Relaxed structures: Al0.1875Ga0.8125N/In0.1875Al0.0625Ga0.75N on Al0.1875Ga0.8125N(10−10)

Each layer is strained to the substrate's lattice, and an alloy is one quasirandom cell.

Bulk In0.1875Al0.0625Ga0.75N, strained in its (10-10) plane (1 Al, 12 Ga, 3 In and 16 N atoms), relaxed in r2SCAN+rVV10:
32
Lattice="10.284 0 0 0 6.334 0 0 -3.167 5.7233" pbc="T T T"
N 0.593 1.682 0.825
Ga 3.875 1.588 0.922
N 5.811 1.586 0.907
Ga 8.941 1.598 0.949
N 0.789 4.668 0.873
In 8.98 4.738 0.95
Ga 3.845 4.732 0.964
N 5.781 4.741 1.052
In 1.292 0.044 1.938
N 3.388 0.011 1.929
Ga 6.374 0.01 1.937
Ga 1.301 3.148 1.892
N 3.233 3.139 1.92
Ga 6.376 3.151 1.941
N 8.324 0.096 2.001
N 8.302 3.071 2.01
N 5.702 3.279 3.736
N 5.75 -0.108 3.753
Ga 3.841 -0.036 3.823
Ga 8.993 -0.011 3.821
N 0.713 3.209 3.796
Ga 3.789 3.193 3.802
Ga 9.038 3.179 3.793
N 0.643 -0.038 3.93
N 8.461 1.599 4.664
Al 1.255 -1.577 4.785
N 3.143 -1.585 4.806
Ga 6.416 -1.593 4.757
N 8.36 -1.596 4.786
Ga 1.311 1.579 4.761
N 3.27 1.577 4.783
In 6.369 1.598 4.767

A superlattice of the two layers (8 Al, 50 Ga, 6 In and 64 N atoms), relaxed in r2SCAN:
128
Lattice="10.284 0 0 0 6.334 0 0 0 22.4115" pbc="T T T"
N 0.7 1.568 0.887
Ga 3.819 1.583 0.87
N 5.776 1.579 0.856
Ga 9.014 1.579 0.868
Ga 3.792 4.742 0.919
Ga 9.054 4.749 0.924
N 5.719 4.749 1.045
N 0.722 4.752 0.963
Al 1.276 0.01 1.816
N 3.157 0.012 1.809
Ga 6.414 0.016 1.837
N 8.366 0.003 1.8
Al 1.284 3.146 1.805
Ga 6.403 3.144 1.842
N 8.359 3.159 1.795
N 3.174 3.146 1.857
N 0.665 0.002 3.602
Ga 3.837 0.002 3.637
Ga 8.996 0.001 3.635
N 0.66 3.16 3.591
Al 3.83 3.16 3.64
Ga 8.998 3.163 3.629
N 5.784 0.012 3.662
N 5.725 3.152 3.661
N 3.232 1.615 4.547
N 8.359 1.585 4.545
Ga 1.282 4.746 4.546
N 3.235 4.714 4.54
N 8.359 4.746 4.55
Ga 1.284 1.583 4.553
Ga 6.405 1.589 4.582
Ga 6.401 4.743 4.563
N 0.688 1.578 6.416
Ga 3.817 1.581 6.406
N 5.765 1.583 6.405
Ga 9.011 1.582 6.365
N 0.685 4.756 6.416
Ga 3.82 4.752 6.406
N 5.772 4.751 6.402
Ga 9.002 4.753 6.385
Al 1.276 0.002 7.303
Ga 6.403 0.005 7.32
N 8.353 0.015 7.282
Al 1.266 3.166 7.282
N 3.153 3.166 7.319
Ga 6.412 3.162 7.311
N 8.359 3.154 7.275
N 3.171 0 7.364
N 0.663 0.006 9.094
N 5.711 0.02 9.141
Ga 8.996 0.021 9.108
N 5.768 3.15 9.139
N 0.663 3.166 9.059
Ga 3.828 3.156 9.149
Ga 8.994 3.151 9.103
Al 3.823 0.01 9.151
N 8.294 4.755 9.892
Ga 1.268 1.603 10.049
Ga 1.317 4.737 10.007
Ga 6.368 4.758 10.021
N 3.225 1.547 10.088
Ga 6.404 1.58 10.08
N 8.357 1.585 10.089
N 3.267 4.786 10.061
N 0.75 4.652 11.828
Ga 3.882 1.589 11.939
N 5.813 1.592 11.933
N 0.587 1.695 11.862
Ga 3.886 4.741 11.925
N 5.84 4.747 11.891
In 8.938 4.738 11.887
Ga 8.941 1.605 11.963
In 1.29 0.017 12.906
Ga 1.304 3.167 12.886
N 3.241 3.162 12.895
Ga 6.384 3.177 12.895
N 3.391 6.33 12.912
Ga 6.388 6.33 12.888
N 8.335 0.086 12.986
N 8.305 3.088 13.002
N 5.707 3.295 14.692
N 5.758 6.218 14.707
N 0.72 3.216 14.786
Ga 3.794 3.202 14.774
Ga 9.044 3.186 14.78
Ga 3.846 6.296 14.797
Ga 9.003 6.324 14.806
N 0.654 6.296 14.91
Ga 1.318 1.582 15.742
N 3.279 1.581 15.75
In 6.377 1.602 15.711
N 8.471 1.601 15.655
Ga 6.425 4.746 15.726
N 8.367 4.742 15.772
Al 1.264 4.76 15.771
N 3.15 4.752 15.779
N 0.606 4.843 17.536
N 0.793 1.507 17.582
Ga 3.858 1.569 17.65
Ga 3.883 4.754 17.608
N 5.819 4.752 17.593
N 5.799 1.576 17.732
In 8.982 1.57 17.671
Ga 8.955 4.764 17.651
N 3.393 3.179 18.608
Ga 6.389 3.182 18.623
Ga 1.313 6.315 18.59
N 3.246 6.308 18.598
Ga 6.385 6.313 18.624
In 1.296 3.21 18.666
N 8.34 3.275 18.72
N 8.31 6.223 18.724
N 5.719 0.086 20.421
N 5.768 3.081 20.44
N 0.715 0.036 20.489
Ga 3.8 0.012 20.473
Ga 3.853 3.144 20.493
Ga 9.001 3.172 20.544
Ga 9.045 6.327 20.507
N 0.648 3.125 20.672
N 3.156 1.583 21.435
Ga 6.418 1.572 21.416
N 8.367 1.567 21.439
N 3.238 4.742 21.442
Al 1.277 1.565 21.48
Ga 1.281 4.761 21.494
In 6.423 4.765 21.481
N 8.531 4.766 21.496
